Relaxed structures: Pm-3m TbZn(100) on I41/amd YSi2(001)

5 cells of TbZn(100) on 4 of YSi2(001), with [02-1] along [010]; the film is strained by −0.3% and −0.3% in the plane and +0.3% along its normal. The learned potential PET-MAD placed the film on the substrate, for up to three pairs of terminations. DFT then relaxed up to 6 Å on each side of the interface, with the rest of the substrate held and the rest of the film rigid, and the same atoms of each slab alone.

The interface (32 Si, 20 Tb, 16 Y and 20 Zn atoms), relaxed in r2SCAN+rVV10:
88
Lattice="7.9054 0 0 0 7.9054 0 0 0 40.32" pbc="T T F"
Si 1.979 3.947 6.551
Si 5.932 3.947 6.551
Si 1.979 7.9 6.551
Si 5.932 7.9 6.551
Y 0.004 1.974 7.647
Y 3.957 1.974 7.647
Y 0.004 5.926 7.647
Y 3.957 5.926 7.647
Si 1.98 3.949 8.839
Si 5.932 3.949 8.839
Si 1.98 7.902 8.839
Si 5.932 7.902 8.839
Si 1.98 1.973 10.088
Si 5.933 1.973 10.088
Si 1.98 5.926 10.088
Si 5.933 5.926 10.088
Y 0 3.951 11.28
Y 3.953 3.951 11.28
Y 0 7.904 11.28
Y 3.953 7.904 11.28
Si 1.976 1.976 12.397
Si 5.929 1.976 12.397
Si 1.976 5.929 12.397
Si 5.929 5.929 12.397
Si 0 1.976 13.649
Si 3.953 1.976 13.649
Si 0 5.929 13.649
Si 3.953 5.929 13.649
Y 1.982 7.892 14.828
Y 5.922 7.896 14.838
Y 1.978 3.945 14.851
Y 5.923 3.954 14.863
Si 3.899 1.966 16.01
Si 3.952 5.9 16.008
Si 0.036 2.021 16.066
Si 0.011 5.832 16.06
Si 0.06 7.902 17.277
Si 3.907 7.866 17.323
Si 3.953 3.948 17.37
Si 7.904 3.882 17.648
Y 5.832 1.883 18.125
Y 2.01 5.909 18.237
Y 5.942 5.985 18.232
Y 2.046 1.952 18.424
Si 7.606 0.344 19.703
Si 4.567 3.945 19.724
Si 3.737 7.759 19.774
Si 0.236 5.979 20.466
Tb 7.423 3.28 20.955
Tb 2.781 5.073 21.593
Tb 5.768 6.83 21.623
Tb 4.297 1.986 21.694
Tb 1.518 0.292 21.768
Zn 0.214 5.61 23.111
Zn 1.712 2.84 23.215
Zn 6.839 1.277 23.289
Zn 5.36 4.327 23.307
Zn 3.662 7.43 23.572
Tb 1.192 0.319 25.122
Tb 4.328 1.962 25.091
Tb 7.517 3.511 25.12
Tb 2.789 5.077 25.067
Tb 6.015 6.689 25.146
Zn 6.741 1.14 26.859
Zn 1.998 2.721 26.859
Zn 5.16 4.303 26.859
Zn 0.417 5.884 26.859
Zn 3.579 7.465 26.859
Tb 1.207 0.35 28.638
Tb 4.369 1.931 28.638
Tb 7.531 3.512 28.638
Tb 2.788 5.093 28.638
Tb 5.95 6.674 28.638
Zn 6.744 1.142 30.41
Zn 2.001 2.723 30.41
Zn 5.163 4.304 30.41
Zn 0.42 5.885 30.41
Zn 3.582 7.466 30.41
Tb 1.206 0.345 32.207
Tb 4.368 1.926 32.207
Tb 7.531 3.507 32.207
Tb 2.787 5.088 32.207
Tb 5.95 6.669 32.207
Zn 6.743 1.137 33.826
Zn 1.999 2.718 33.826
Zn 5.161 4.299 33.826
Zn 0.418 5.88 33.826
Zn 3.58 7.461 33.826

The strained slab of Pm-3m TbZn(100) alone (20 Tb and 20 Zn atoms), relaxed in r2SCAN+rVV10:
40
Lattice="7.9054 0 0 0 7.9054 0 0 0 25.6" pbc="T T F"
Tb 1.198 0.311 6.835
Tb 4.362 1.893 6.833
Tb 7.525 3.474 6.835
Tb 2.781 5.056 6.836
Tb 5.942 6.636 6.836
Zn 6.732 1.103 8.425
Zn 1.991 2.682 8.424
Zn 5.153 4.262 8.425
Zn 0.409 5.845 8.425
Zn 3.57 7.428 8.425
Tb 1.199 0.312 10.22
Tb 4.361 1.893 10.22
Tb 7.524 3.474 10.22
Tb 2.781 5.055 10.219
Tb 5.942 6.636 10.219
Zn 6.733 1.102 11.952
Zn 1.989 2.683 11.952
Zn 5.152 4.264 11.952
Zn 0.408 5.845 11.952
Zn 3.571 7.426 11.952
Tb 1.199 0.311 13.731
Tb 4.361 1.893 13.731
Tb 7.523 3.474 13.731
Tb 2.78 5.055 13.731
Tb 5.942 6.636 13.731
Zn 6.736 1.103 15.504
Zn 1.993 2.684 15.504
Zn 5.155 4.266 15.504
Zn 0.412 5.847 15.504
Zn 3.574 7.428 15.504
Tb 1.198 0.306 17.301
Tb 4.36 1.887 17.301
Tb 7.522 3.468 17.301
Tb 2.779 5.05 17.301
Tb 5.941 6.631 17.301
Zn 6.734 1.098 18.92
Zn 1.991 2.679 18.92
Zn 5.153 4.26 18.92
Zn 0.41 5.841 18.92
Zn 3.572 7.423 18.92

The interface (32 Si, 20 Tb, 16 Y and 20 Zn atoms), relaxed in r2SCAN+rVV10:
88
Lattice="7.9054 0 0 0 7.9054 0 0 0 40.32" pbc="T T F"
Si 1.979 3.947 6.888
Si 5.932 3.947 6.888
Si 1.979 7.9 6.888
Si 5.932 7.9 6.888
Y 0.004 1.974 7.984
Y 3.957 1.974 7.984
Y 0.004 5.926 7.984
Y 3.957 5.926 7.984
Si 1.98 3.949 9.176
Si 5.932 3.949 9.176
Si 1.98 7.902 9.176
Si 5.932 7.902 9.176
Si 1.98 1.973 10.425
Si 5.933 1.973 10.425
Si 1.98 5.926 10.425
Si 5.933 5.926 10.425
Y 0 3.951 11.617
Y 3.953 3.951 11.617
Y 0 7.904 11.617
Y 3.953 7.904 11.617
Si 1.976 1.976 12.734
Si 5.929 1.976 12.734
Si 1.976 5.929 12.734
Si 5.929 5.929 12.734
Si 0 1.976 13.986
Si 3.953 1.976 13.986
Si 0 5.929 13.986
Si 3.953 5.929 13.986
Y 1.999 0.004 15.122
Y 5.906 0.006 15.111
Y 5.92 3.947 15.145
Y 1.992 3.957 15.14
Si 3.945 1.997 16.318
Si 3.97 5.933 16.316
Si 7.889 1.7 16.494
Si 0.007 6.222 16.471
Si 0.005 3.97 17.505
Si 3.955 0.016 17.596
Si 3.948 3.962 17.563
Si 7.875 0.017 18.533
Y 5.857 2.033 18.643
Y 1.992 2.062 18.567
Y 2.062 5.926 18.574
Y 5.912 5.86 18.558
Si 0.017 3.99 19.915
Si 3.874 3.952 20.005
Si 3.98 0.073 20.101
Zn 1.243 0.002 20.631
Si 6.572 0.005 20.591
Zn 5.931 3.645 21.212
Zn 1.907 4.647 21.31
Zn 4.651 6.029 21.322
Zn 3.092 1.933 21.378
Tb 0.371 2.243 22.386
Tb 7.399 5.863 22.465
Tb 5.429 0.879 23.036
Tb 2.497 7.246 23.044
Tb 3.934 4.006 23.237
Zn 1.351 4.632 24.537
Zn 6.521 3.431 24.581
Zn 0.007 0.113 24.666
Zn 2.937 1.713 24.688
Zn 4.925 6.359 24.67
Tb 5.52 0.881 26.43
Tb 0.777 2.462 26.43
Tb 3.939 4.043 26.43
Tb 7.101 5.625 26.43
Tb 2.358 7.206 26.43
Zn 7.892 0.091 28.208
Zn 3.149 1.672 28.208
Zn 6.311 3.253 28.208
Zn 1.568 4.834 28.208
Zn 4.73 6.415 28.208
Tb 5.521 0.88 29.977
Tb 0.778 2.461 29.977
Tb 3.94 4.042 29.977
Tb 7.102 5.623 29.977
Tb 2.359 7.204 29.977
Zn 7.892 0.089 31.824
Zn 3.149 1.67 31.824
Zn 6.311 3.251 31.824
Zn 1.568 4.832 31.824
Zn 4.73 6.413 31.824
Tb 5.52 0.874 33.469
Tb 0.777 2.455 33.469
Tb 3.939 4.036 33.469
Tb 7.101 5.617 33.469
Tb 2.358 7.198 33.469

The strained slab of Pm-3m TbZn(100) alone (20 Tb and 20 Zn atoms), relaxed in r2SCAN+rVV10:
40
Lattice="7.9054 0 0 0 7.9054 0 0 0 25.6" pbc="T T F"
Zn 7.888 0.1 6.647
Zn 6.292 3.264 6.648
Zn 4.713 6.416 6.65
Zn 3.136 1.686 6.651
Zn 1.567 4.846 6.651
Tb 5.51 0.888 8.325
Tb 0.763 2.474 8.326
Tb 3.929 4.051 8.333
Tb 7.092 5.634 8.325
Tb 2.348 7.217 8.33
Zn 7.88 0.101 10.127
Zn 3.138 1.682 10.127
Zn 6.301 3.262 10.128
Zn 1.556 4.845 10.127
Zn 4.721 6.427 10.127
Tb 5.509 0.892 11.88
Tb 0.766 2.473 11.88
Tb 3.928 4.054 11.88
Tb 7.09 5.635 11.88
Tb 2.347 7.216 11.88
Zn 7.881 0.102 13.659
Zn 3.138 1.683 13.659
Zn 6.3 3.264 13.659
Zn 1.556 4.845 13.659
Zn 4.719 6.426 13.659
Tb 5.51 0.891 15.428
Tb 0.766 2.472 15.428
Tb 3.928 4.053 15.428
Tb 7.09 5.634 15.428
Tb 2.347 7.215 15.428
Zn 7.881 0.1 17.275
Zn 3.138 1.681 17.275
Zn 6.3 3.262 17.275
Zn 1.557 4.843 17.275
Zn 4.719 6.424 17.275
Tb 5.509 0.885 18.92
Tb 0.765 2.466 18.92
Tb 3.928 4.047 18.92
Tb 7.09 5.628 18.92
Tb 2.347 7.209 18.92
